Relaxed structures: Im-3m Li(100) on I4/m Ti4O5(100)

7 cells of Li(100) on 3 of Ti4O5(100), with [02-1] along [01-1]; the film is strained by +1.0% and −4.0% in the plane and +2.6% along its normal. The learned potential PET-MAD placed the film on the substrate, for up to three pairs of terminations. DFT then relaxed up to 6 Å on each side of the interface, with the rest of the substrate held and the rest of the film rigid, and the same atoms of each slab alone.

The interface (49 Li, 60 O and 48 Ti atoms), relaxed in r2SCAN+rVV10:
157
Lattice="4.1433 6.5905 0 -8.2865 6.5905 0 0 0 38.4" pbc="T T F"
O -2.321 4.513 7.489
O 1.822 4.513 7.489
O -2.321 11.104 7.489
Ti -4.436 4.612 7.842
Ti -0.293 4.612 7.842
Ti -4.436 11.202 7.842
O -0.178 2.59 8.137
O -4.321 9.181 8.137
O -0.178 9.181 8.137
Ti -2.221 2.771 8.487
Ti -6.365 9.362 8.487
Ti -2.221 9.362 8.487
Ti -0.198 0.749 8.954
O -6.416 7.338 8.951
Ti -4.342 7.339 8.954
O -2.273 7.338 8.951
Ti -0.198 7.339 8.954
O 1.871 7.338 8.951
Ti -6.249 5.277 9.475
Ti -2.106 5.277 9.475
Ti 2.037 5.277 9.475
O -4.184 5.342 9.706
O -0.041 5.342 9.706
O -4.184 11.932 9.706
O -2.225 3.343 10.297
O 1.918 3.343 10.297
O -2.225 9.934 10.297
O -0.224 1.314 10.901
O -4.368 7.905 10.901
O -0.224 7.905 10.901
Ti -6.458 7.997 11.036
Ti -2.314 7.997 11.036
Ti 1.829 7.996 11.036
O -6.246 5.955 11.542
O -2.102 5.955 11.542
O 2.041 5.955 11.542
Ti -4.158 5.976 11.697
Ti -0.015 5.976 11.697
Ti -4.158 12.567 11.697
Ti -2.176 3.962 12.162
Ti 1.967 3.962 12.162
Ti -2.176 10.553 12.162
O -4.229 3.96 12.335
O -0.085 3.96 12.335
O -4.229 10.55 12.335
Ti 0 1.87 12.88
Ti -4.143 8.461 12.88
Ti 0 8.461 12.88
O -2.072 2.041 12.997
O -6.215 8.631 12.997
O -2.072 8.631 12.997
O 0 0 13.596
O -4.143 6.59 13.596
O 0 6.59 13.596
O -2.072 4.55 14.195
O 2.072 4.55 14.195
O -2.072 11.14 14.195
Ti -4.143 4.72 14.312
Ti 0 4.72 14.312
Ti -4.143 11.311 14.312
O -0.061 2.699 14.835
O -4.219 9.283 14.834
O -0.042 9.251 14.816
Ti -2.119 2.585 14.988
Ti -6.303 9.134 14.984
Ti -2.158 9.207 14.983
Ti 0.029 0.723 15.458
Ti 0.007 7.219 15.492
Ti -4.156 7.302 15.46
O -2.094 7.209 15.632
O 2.095 7.217 15.644
O -6.208 7.186 15.687
Ti 1.965 5.208 16.131
Ti -2.094 5.163 16.153
Ti -6.265 5.135 16.304
O -4.174 5.314 16.265
O -0.063 5.271 16.325
O -4.196 11.915 16.257
O -2.083 3.277 16.849
O 2.037 3.324 16.834
O -2.137 9.79 16.867
O -0.004 8.052 17.369
O -0.04 1.216 17.539
O -4.137 7.803 17.535
Ti -1.984 7.892 17.626
Ti 1.987 7.99 17.631
Ti -6.223 8.067 17.643
Ti -4.258 5.787 18.246
O -2.124 5.881 18.22
O 2.035 5.899 18.188
Ti -4.121 12.405 18.242
O -6.265 6.018 18.27
Ti -0.051 6.115 18.284
Ti -2.064 3.836 18.721
Ti -2.077 10.563 18.688
Ti 2.01 3.786 18.771
O -4.143 3.93 18.991
O -0.044 4.032 19.02
O -4.176 10.543 18.965
Ti -0.012 2.026 19.43
Ti -0.027 8.451 19.378
Ti -4.317 8.594 19.429
O -2.127 8.591 19.53
O -2.105 1.969 19.651
O -6.298 8.498 19.697
O -4.172 6.616 20.055
O 4.066 6.593 20.071
Li -6.286 6.59 20.238
Li -2.158 6.63 20.172
O -0.066 6.623 20.219
Li 2.05 6.623 20.194
Li -4.216 11.333 20.744
Li -4.149 4.695 20.786
Li -0.045 4.784 20.814
Li -2.158 9.19 21.308
Li -2.065 2.637 21.495
Li -6.319 9.112 21.482
Li -0.084 0.4 21.944
Li -4.172 6.966 21.907
Li -0.138 7.167 22.018
Li -2.227 11.364 22.838
Li 1.945 5.044 22.981
Li -4.457 9.81 23.267
Li -1.714 5.165 23.45
Li 0.179 2.747 23.63
Li -4.156 3.361 23.577
Li -6.065 7.074 23.954
Li -2.643 8.047 23.955
Li 1.756 7.589 24.075
Li -0.13 0.335 25.687
Li -1.906 3.16 25.687
Li 1.054 5.043 25.687
Li -3.681 5.984 25.687
Li -0.722 7.867 25.687
Li -5.457 8.809 25.687
Li -2.498 10.692 25.687
Li 0.459 2.691 27.415
Li -4.276 3.633 27.415
Li -1.316 5.516 27.415
Li -6.052 6.457 27.415
Li 1.643 7.399 27.415
Li -3.092 8.34 27.415
Li -4.868 11.165 27.415
Li -0.133 0.343 29.148
Li -1.909 3.168 29.148
Li 1.051 5.051 29.148
Li -3.684 5.992 29.148
Li -0.725 7.875 29.148
Li -5.46 8.817 29.148
Li -2.501 10.7 29.148
Li 0.456 2.699 31.04
Li -4.279 3.641 31.04
Li -1.32 5.524 31.04
Li -6.055 6.465 31.04
Li 1.64 7.407 31.04
Li -3.095 8.348 31.04
Li -4.871 11.173 31.04

The slab of I4/m Ti4O5(100) alone (60 O and 48 Ti atoms), relaxed in r2SCAN+rVV10:
108
Lattice="4.1433 6.5905 0 -8.2865 6.5905 0 0 0 25.6" pbc="T T F"
O -2.321 4.513 6.543
O 1.822 4.513 6.543
O -2.321 11.104 6.543
Ti -4.436 4.612 6.896
Ti -0.293 4.612 6.896
Ti -4.436 11.202 6.896
O -0.178 2.59 7.192
O -4.321 9.181 7.192
O -0.178 9.181 7.192
Ti -2.221 2.771 7.541
Ti -6.365 9.362 7.541
Ti -2.221 9.362 7.541
Ti -0.198 0.749 8.009
O -6.416 7.338 8.006
Ti -4.342 7.339 8.009
O -2.273 7.338 8.006
Ti -0.198 7.339 8.009
O 1.871 7.338 8.006
Ti -6.249 5.277 8.53
Ti -2.106 5.277 8.53
Ti 2.037 5.277 8.53
O -4.184 5.342 8.76
O -0.041 5.342 8.76
O -4.184 11.932 8.76
O -2.225 3.343 9.351
O 1.918 3.343 9.351
O -2.225 9.934 9.351
O -0.224 1.314 9.955
O -4.368 7.905 9.955
O -0.224 7.905 9.955
Ti -6.458 7.997 10.09
Ti -2.314 7.997 10.09
Ti 1.829 7.996 10.09
O -6.246 5.955 10.596
O -2.102 5.955 10.596
O 2.041 5.955 10.596
Ti -4.158 5.976 10.752
Ti -0.015 5.976 10.752
Ti -4.158 12.567 10.752
Ti -2.176 3.962 11.217
Ti 1.967 3.962 11.217
Ti -2.176 10.553 11.217
O -4.229 3.96 11.389
O -0.085 3.96 11.389
O -4.229 10.55 11.389
Ti 0 1.87 11.935
Ti -4.143 8.461 11.935
Ti 0 8.461 11.935
O -2.072 2.041 12.052
O -6.215 8.631 12.052
O -2.072 8.631 12.052
O 0 0 12.651
O -4.143 6.59 12.651
O 0 6.59 12.651
O -2.072 4.55 13.25
O 2.072 4.55 13.25
O -2.072 11.14 13.25
Ti -4.143 4.72 13.367
Ti 0 4.72 13.367
Ti -4.143 11.311 13.367
O -0.122 2.7 13.882
O -4.266 9.287 13.883
O -0.123 9.292 13.882
Ti -2.222 2.557 14.03
Ti -6.364 9.156 14.038
Ti -2.222 9.156 14.03
Ti 0.055 0.715 14.506
Ti -4.096 7.293 14.502
Ti 0.05 7.306 14.504
O -6.184 7.203 14.668
O -2.047 7.216 14.68
O 2.097 7.21 14.687
Ti -6.339 5.21 15.19
Ti -2.199 5.226 15.182
Ti 1.946 5.21 15.2
O -4.244 5.358 15.364
O -0.099 5.365 15.36
O -4.241 11.953 15.361
O -2.141 3.327 15.872
O 2.002 3.313 15.889
O -2.138 9.904 15.88
O -0.075 1.255 16.563
O -4.222 7.84 16.56
O -0.075 7.846 16.566
Ti -6.297 8.043 16.643
Ti -2.156 8.052 16.666
Ti 1.992 8.067 16.662
O -6.279 5.97 17.159
O -2.131 5.964 17.158
O 2.014 5.984 17.169
Ti -4.189 5.824 17.445
Ti -0.03 5.823 17.44
Ti -4.197 12.408 17.436
Ti -2.162 3.915 17.715
Ti 1.979 3.943 17.713
Ti -2.163 10.514 17.714
O -4.218 3.946 18.076
O -0.077 3.944 18.07
O -4.218 10.533 18.073
Ti -0.019 1.938 18.427
Ti -4.118 8.533 18.422
Ti 0.014 8.534 18.431
O -6.254 8.74 18.607
O -2.092 8.736 18.644
O -2.102 2.144 18.655
O -0.041 0.169 18.987
O -4.182 6.759 18.992
O -0.032 6.758 18.99

The strained slab of Im-3m Li(100) alone (49 Li atoms), relaxed in r2SCAN+rVV10:
49
Lattice="4.1433 6.5905 0 -8.2865 6.5905 0 0 0 24" pbc="T T F"
Li 0.639 2.576 6.646
Li -4.096 3.518 6.646
Li -1.137 5.401 6.646
Li -5.872 6.342 6.646
Li 1.823 7.284 6.646
Li -2.913 8.225 6.646
Li -4.688 11.05 6.646
Li 0.05 0.22 8.539
Li -1.726 3.045 8.539
Li 1.234 4.928 8.539
Li -3.501 5.87 8.539
Li -0.542 7.752 8.539
Li -5.277 8.694 8.539
Li -2.318 10.577 8.539
Li 0.644 2.569 10.273
Li -4.091 3.511 10.273
Li -1.132 5.394 10.273
Li -5.867 6.335 10.273
Li 1.827 7.277 10.273
Li -2.908 8.218 10.273
Li -4.683 11.043 10.273
Li 0.053 0.213 12
Li -1.722 3.037 12
Li 1.237 4.92 12
Li -3.498 5.862 12
Li -0.538 7.745 12
Li -5.273 8.686 12
Li -2.314 10.569 12
Li 0.643 2.569 13.728
Li -4.093 3.51 13.728
Li -1.133 5.393 13.728
Li -5.868 6.335 13.728
Li 1.826 7.276 13.728
Li -2.909 8.218 13.728
Li -4.684 11.043 13.728
Li 0.05 0.221 15.462
Li -1.725 3.046 15.462
Li 1.234 4.928 15.462
Li -3.501 5.87 15.462
Li -0.541 7.753 15.462
Li -5.277 8.694 15.462
Li -2.317 10.578 15.462
Li 0.639 2.577 17.353
Li -4.096 3.518 17.353
Li -1.136 5.401 17.353
Li -5.872 6.343 17.353
Li 1.823 7.284 17.353
Li -2.912 8.226 17.353
Li -4.688 11.05 17.353

The interface (49 Li, 60 O and 48 Ti atoms), relaxed in r2SCAN+rVV10:
157
Lattice="4.1433 6.5905 0 -8.2865 6.5905 0 0 0 38.4" pbc="T T F"
O -4.154 6.393 7.372
O -0.011 6.393 7.372
O -4.154 12.983 7.372
O -2.076 4.443 7.807
O 2.067 4.443 7.807
O -2.076 11.034 7.807
Ti -4.15 4.641 7.972
Ti -0.007 4.641 7.972
Ti -4.15 11.231 7.972
O -0.002 2.63 8.312
O -4.145 9.22 8.312
O -0.002 9.22 8.312
Ti -2.074 2.627 8.664
Ti -6.217 9.217 8.664
Ti -2.074 9.217 8.664
Ti -0.004 0.728 8.918
Ti -4.148 7.319 8.918
Ti -0.004 7.319 8.918
O -6.221 7.216 9.203
O -2.077 7.216 9.203
O 2.066 7.216 9.203
Ti -6.219 5.144 9.817
Ti -2.076 5.144 9.817
Ti 2.067 5.144 9.817
O -4.148 5.324 9.808
O -0.005 5.324 9.808
O -4.148 11.915 9.808
O -2.074 3.25 10.455
O -6.217 9.84 10.455
O -2.074 9.84 10.455
O -0.001 1.234 11.028
O -4.144 7.824 11.028
O -0.001 7.824 11.028
Ti -6.216 7.981 11.198
Ti -2.073 7.981 11.198
Ti 2.07 7.981 11.198
O -6.211 6.01 11.782
O -2.068 6.01 11.782
O 2.076 6.01 11.782
Ti -4.139 5.874 11.866
Ti 0.004 5.874 11.866
Ti -4.139 12.464 11.866
Ti -2.074 4.013 12.301
Ti 2.069 4.013 12.301
Ti -2.074 10.603 12.301
O -4.143 3.894 12.492
O 0 3.894 12.492
O -4.143 10.485 12.492
Ti 0 1.87 13.031
Ti -4.143 8.461 13.031
Ti 0 8.461 13.031
O -2.072 2.041 13.148
O -6.215 8.631 13.148
O -2.072 8.631 13.148
O 0 0 13.747
O -4.143 6.59 13.747
O 0 6.59 13.747
O -2.072 4.55 14.346
O 2.072 4.55 14.346
O -2.072 11.14 14.346
Ti -4.145 4.728 14.426
Ti -0.005 4.739 14.385
Ti -4.127 11.323 14.405
O -0.009 2.716 14.983
O -4.153 9.303 14.988
O -0.009 9.293 14.993
Ti -2.08 9.154 15.143
Ti -2.086 2.58 15.155
Ti -6.224 9.138 15.172
Ti 0.034 0.748 15.634
Ti -4.174 7.332 15.624
Ti -0.009 7.316 15.635
O -6.212 7.122 15.673
O -2.083 7.191 15.835
O 2.072 7.206 15.837
Ti -6.232 5.136 16.322
Ti -2.109 5.141 16.363
Ti 2.07 5.18 16.411
O -0.026 5.342 16.354
O -4.175 5.355 16.387
O -4.135 11.949 16.377
O -2.106 3.282 17.037
O 2.058 3.304 17.048
O -2.065 9.863 17.014
O 0.022 1.244 17.639
O -4.186 7.807 17.636
Ti -6.226 7.997 17.589
O -0.01 7.83 17.668
Ti -2.107 8.009 17.842
Ti 2.089 8.025 17.834
O -6.228 5.899 18.289
O -2.027 5.92 18.334
Ti -4.051 5.823 18.425
Ti 0.035 5.816 18.387
O 2.019 6.001 18.378
Ti -4.274 12.421 18.431
Ti 2.102 4.003 18.942
Ti -2.102 10.382 18.923
Ti -2.112 3.883 18.966
O -4.206 4.009 19.238
O -0.006 3.98 19.166
O -4.123 10.548 19.179
Ti -0.146 1.96 19.536
Ti -4.028 8.511 19.549
O -6.233 8.593 19.581
Ti -0.004 8.556 19.608
O -2.121 1.954 19.868
O -2.03 8.527 19.886
Li -6.23 6.698 20.134
Li 2.008 6.632 20.39
Li -2.034 6.65 20.362
Li -0.051 4.596 20.986
Li -4.071 11.126 21.042
Li -4.284 4.675 21.057
Li -6.306 9.01 21.422
Li -2.069 2.421 21.726
Li -2.016 9.039 21.774
Li 0.072 0.335 22.223
Li -0.017 6.932 22.521
Li -4.391 7.345 22.46
Li 2.029 4.726 22.762
Li -2.408 5.198 22.841
Li -5.88 5.173 23.569
Li -0.418 3.728 23.804
Li 0.302 9.387 23.929
Li -4.132 9.981 23.895
Li -6.906 8.231 24.219
Li 2.347 6.81 24.336
Li -2.333 7.497 24.4
Li -1.243 2.175 25.886
Li 1.717 4.058 25.886
Li -3.018 4.999 25.886
Li -0.059 6.882 25.886
Li -4.794 7.824 25.886
Li -1.834 9.707 25.886
Li -3.61 12.531 25.886
Li -0.653 4.531 27.614
Li -5.389 5.472 27.614
Li 2.306 6.414 27.614
Li -2.429 7.356 27.614
Li -7.164 8.297 27.614
Li 0.53 9.239 27.614
Li -4.205 10.18 27.614
Li -1.246 2.183 29.348
Li 1.714 4.066 29.348
Li -3.021 5.008 29.348
Li -0.062 6.891 29.348
Li -4.797 7.832 29.348
Li -1.837 9.715 29.348
Li -3.613 12.539 29.348
Li -0.657 4.539 31.24
Li -5.392 5.48 31.24
Li 2.303 6.422 31.24
Li -2.433 7.363 31.24
Li -7.168 8.305 31.24
Li 0.527 9.246 31.24
Li -4.208 10.188 31.24

The interface (49 Li, 60 O and 48 Ti atoms), relaxed in r2SCAN+rVV10:
157
Lattice="4.1433 6.5905 0 -8.2865 6.5905 0 0 0 38.4" pbc="T T F"
O -6.218 6.991 7.27
O -2.074 6.991 7.27
O 2.069 6.991 7.27
Ti -0.006 0.382 7.525
Ti -4.15 6.973 7.525
Ti -0.006 6.973 7.525
O -4.16 5.044 7.764
O -0.017 5.044 7.764
O -4.16 11.634 7.764
Ti -6.231 4.974 8.069
Ti -2.087 4.974 8.069
Ti 2.056 4.974 8.069
O -2.082 3.113 8.544
O -6.226 9.703 8.544
O -2.082 9.703 8.544
Ti -6.217 7.903 9.144
Ti -2.074 7.903 9.144
Ti 2.069 7.903 9.144
O 0 1.316 9.258
O -4.144 7.906 9.258
O 0 7.907 9.258
Ti -4.132 5.826 9.791
Ti 0.011 5.826 9.791
Ti -4.132 12.417 9.791
O -6.203 5.963 9.908
O -2.06 5.963 9.908
O 2.083 5.963 9.908
Ti -2.079 3.972 10.371
Ti 2.065 3.972 10.371
Ti -2.079 10.562 10.371
O -4.148 3.885 10.623
O -0.005 3.885 10.623
O -4.148 10.475 10.623
Ti 0 1.8 11.241
O -2.074 2.007 11.173
Ti -4.143 8.391 11.241
Ti 0 8.391 11.241
O -6.217 8.598 11.173
O -2.074 8.598 11.173
O -4.143 6.523 11.807
O 0 6.523 11.807
O -4.143 13.113 11.807
O -2.072 4.55 12.434
O 2.072 4.55 12.434
O -2.072 11.14 12.434
Ti -4.143 4.72 12.551
Ti 0 4.72 12.551
Ti -4.143 11.311 12.551
O 0 2.696 13.09
O -4.143 9.287 13.09
O 0 9.287 13.09
Ti -2.072 2.579 13.26
Ti -6.215 9.17 13.26
Ti -2.072 9.17 13.26
Ti 0 0.716 13.706
Ti -4.143 7.306 13.706
Ti 0 7.306 13.706
O -6.215 7.189 13.876
O -2.072 7.189 13.876
O 2.072 7.189 13.876
Ti -6.23 5.187 14.364
Ti -2.069 5.165 14.375
Ti 2.054 5.181 14.372
O -4.145 5.351 14.518
O -0.007 5.355 14.54
O -4.157 11.935 14.519
O -2.071 3.349 15.142
O 2.076 3.367 15.128
O -2.096 9.977 15.132
O 0.001 1.281 15.748
Ti -2.069 8.113 15.715
O -4.129 7.877 15.829
O -0.016 7.857 15.806
Ti -6.218 8.089 15.752
Ti 2.052 8.061 15.763
O -6.216 6.036 16.336
O 2.075 6.024 16.342
O -2.066 6.009 16.373
Ti -4.133 12.495 16.542
Ti -4.173 5.878 16.559
Ti 0.029 5.878 16.622
O -4.166 3.883 16.989
Ti 2.024 4.099 17.048
O 0 3.837 17.064
Ti -2.07 4.01 17.122
O -4.169 10.534 17.085
Ti -2.066 10.696 17.077
O -2.03 1.943 17.738
Ti 0.012 1.853 17.735
O -2.051 8.644 17.783
Ti 0.062 8.63 17.787
O -6.222 8.664 17.776
Ti -4.152 8.637 17.899
O 0.017 0.059 18.417
O -4.033 6.737 18.37
Li -2.079 6.686 18.519
O -0.104 6.758 18.482
Ti -4.11 4.83 18.874
Ti -0.036 4.785 18.941
O 2.031 4.687 19.048
Ti -4.139 11.25 19.031
O -2.085 4.849 19.146
O -2.009 11.391 19.062
Ti -2.103 2.863 19.495
O -0.022 2.698 19.621
Ti -6.088 9.377 19.679
O -0.011 9.438 19.741
Ti -2.196 9.491 19.662
O -4.134 9.252 19.881
Li -0.047 0.762 20.168
Li 0.004 7.556 20.277
Li 2.006 5.534 20.729
Li -6.195 5.648 20.727
Li -0.084 2.828 21.486
Li -4.15 9.866 21.637
Li -4.141 3.373 21.651
Li -0.732 5.697 22.322
Li -5.843 7.629 22.533
Li 1.918 7.805 22.486
Li -2.314 8.181 22.511
Li -4.275 12.305 22.625
Li 1.66 3.771 22.947
Li -1.98 11.037 23.8
Li -3.501 6.186 24.033
Li -1.551 3.606 24.142
Li 0.29 1.16 24.381
Li -0.23 8.387 24.383
Li 1.514 5.785 24.541
Li -4.721 9.355 24.507
Li 0.926 3.239 26.028
Li -3.809 4.18 26.028
Li -0.85 6.063 26.028
Li -5.585 7.005 26.028
Li 2.11 7.946 26.028
Li -2.626 8.887 26.028
Li -4.401 11.712 26.028
Li 0.331 0.887 27.756
Li -1.445 3.712 27.756
Li 1.515 5.595 27.756
Li -3.22 6.536 27.756
Li -0.261 8.419 27.756
Li -4.996 9.361 27.756
Li -2.037 11.244 27.756
Li 0.923 3.247 29.489
Li -3.813 4.188 29.489
Li -0.853 6.071 29.489
Li -5.588 7.013 29.489
Li 2.106 7.954 29.489
Li -2.629 8.896 29.489
Li -4.405 11.72 29.489
Li 0.328 0.895 31.381
Li -1.448 3.72 31.381
Li 1.512 5.603 31.381
Li -3.224 6.544 31.381
Li -0.264 8.427 31.381
Li -4.999 9.369 31.381
Li -2.04 11.252 31.381
